Relaxed structures: Fm-3m Ca(111) on P63/mmc Hf2S(10-10)

6 cells of Ca(111) on 2 of Hf2S(10-10), with [1-21] along [1-210]; the film is strained by −0.6% and −1.1% in the plane and +0.2% along its normal. The learned potential PET-MAD placed the film on the substrate, for up to three pairs of terminations. DFT then relaxed up to 6 Å on each side of the interface, with the rest of the substrate held and the rest of the film rigid, and the same atoms of each slab alone.

The interface (Ca24Hf32S16), relaxed in r2SCAN+rVV10:
72
Lattice="6.7315 0 0 0 11.71 0 0 0 36" pbc="T T F"
S 0.001 8.782 6.532
S 3.367 8.782 6.532
Hf 1.684 7.095 7.585
Hf 5.05 7.095 7.585
Hf 1.678 10.474 7.581
Hf 5.044 10.474 7.581
Hf 3.364 1.066 8.563
Hf 6.729 1.066 8.563
Hf 0.002 4.784 8.564
Hf 3.368 4.784 8.564
S 1.684 2.927 9.339
S 5.05 2.927 9.339
S 1.681 8.784 9.516
S 5.046 8.784 9.516
Hf 3.362 7.029 10.461
Hf 6.728 7.029 10.461
Hf 3.365 10.539 10.465
Hf 6.73 10.539 10.465
Hf 1.683 1.199 11.393
Hf 5.049 1.199 11.393
Hf 1.682 4.66 11.396
Hf 5.048 4.66 11.396
S 0 2.928 12.382
S 3.366 2.928 12.382
S 0 8.783 12.382
S 3.366 8.783 12.382
Hf 1.678 7.049 13.366
Hf 5.049 7.046 13.356
Hf 1.683 10.518 13.363
Hf 5.045 10.517 13.354
Hf 3.369 1.148 14.298
Hf 6.724 1.166 14.272
Hf 3.363 4.69 14.272
Hf 6.73 4.708 14.302
S 1.681 2.909 15.224
S 5.047 2.945 15.232
S 1.666 8.801 15.326
S 5.036 8.764 15.311
Hf 3.337 7.028 16.249
Hf 6.687 10.54 16.248
Hf 3.381 10.492 16.348
Hf 6.731 7.078 16.368
Hf 1.685 1.132 17.093
Hf 5.056 1.221 17.089
Hf 1.696 4.644 17.064
Hf 5.053 4.709 17.12
S 3.338 2.865 18.227
S 0.003 2.99 18.256
Ca 1.401 9.814 19.181
Ca 4.684 7.498 19.265
Ca 4.765 11.2 19.745
Ca 1.274 6.057 19.865
Ca 1.545 1.902 20.286
Ca 4.889 3.697 20.328
Ca 3.365 9.655 22.94
Ca 0.014 7.806 22.957
Ca 3.494 5.805 23.11
Ca 0.093 11.644 23.118
Ca 3.587 1.831 23.326
Ca 0.252 3.892 23.311
Ca 5.763 1.89 26.349
Ca 2.397 3.841 26.349
Ca 5.763 5.793 26.349
Ca 2.397 7.745 26.349
Ca 5.763 9.697 26.349
Ca 2.397 11.648 26.349
Ca 1.277 1.893 29.501
Ca 4.643 3.844 29.501
Ca 1.277 5.796 29.501
Ca 4.643 7.748 29.501
Ca 1.277 9.699 29.501
Ca 4.643 11.651 29.501

The strained slab of Fm-3m Ca(111) alone (Ca24), relaxed in r2SCAN+rVV10:
24
Lattice="6.7315 0 0 0 11.71 0 0 0 23.04" pbc="T T F"
Ca 1.247 1.898 6.778
Ca 4.613 3.849 6.777
Ca 1.247 5.801 6.784
Ca 4.614 7.751 6.784
Ca 1.246 9.704 6.781
Ca 4.612 11.656 6.785
Ca 3.491 1.896 9.913
Ca 0.125 3.849 9.913
Ca 3.493 5.799 9.914
Ca 0.13 7.754 9.915
Ca 3.492 9.705 9.914
Ca 0.124 11.655 9.912
Ca 5.745 1.892 13.111
Ca 2.379 3.844 13.111
Ca 5.745 5.796 13.111
Ca 2.379 7.747 13.111
Ca 5.745 9.699 13.111
Ca 2.379 11.651 13.111
Ca 1.259 1.895 16.263
Ca 4.625 3.847 16.263
Ca 1.259 5.798 16.263
Ca 4.625 7.75 16.263
Ca 1.259 9.702 16.263
Ca 4.625 11.653 16.263
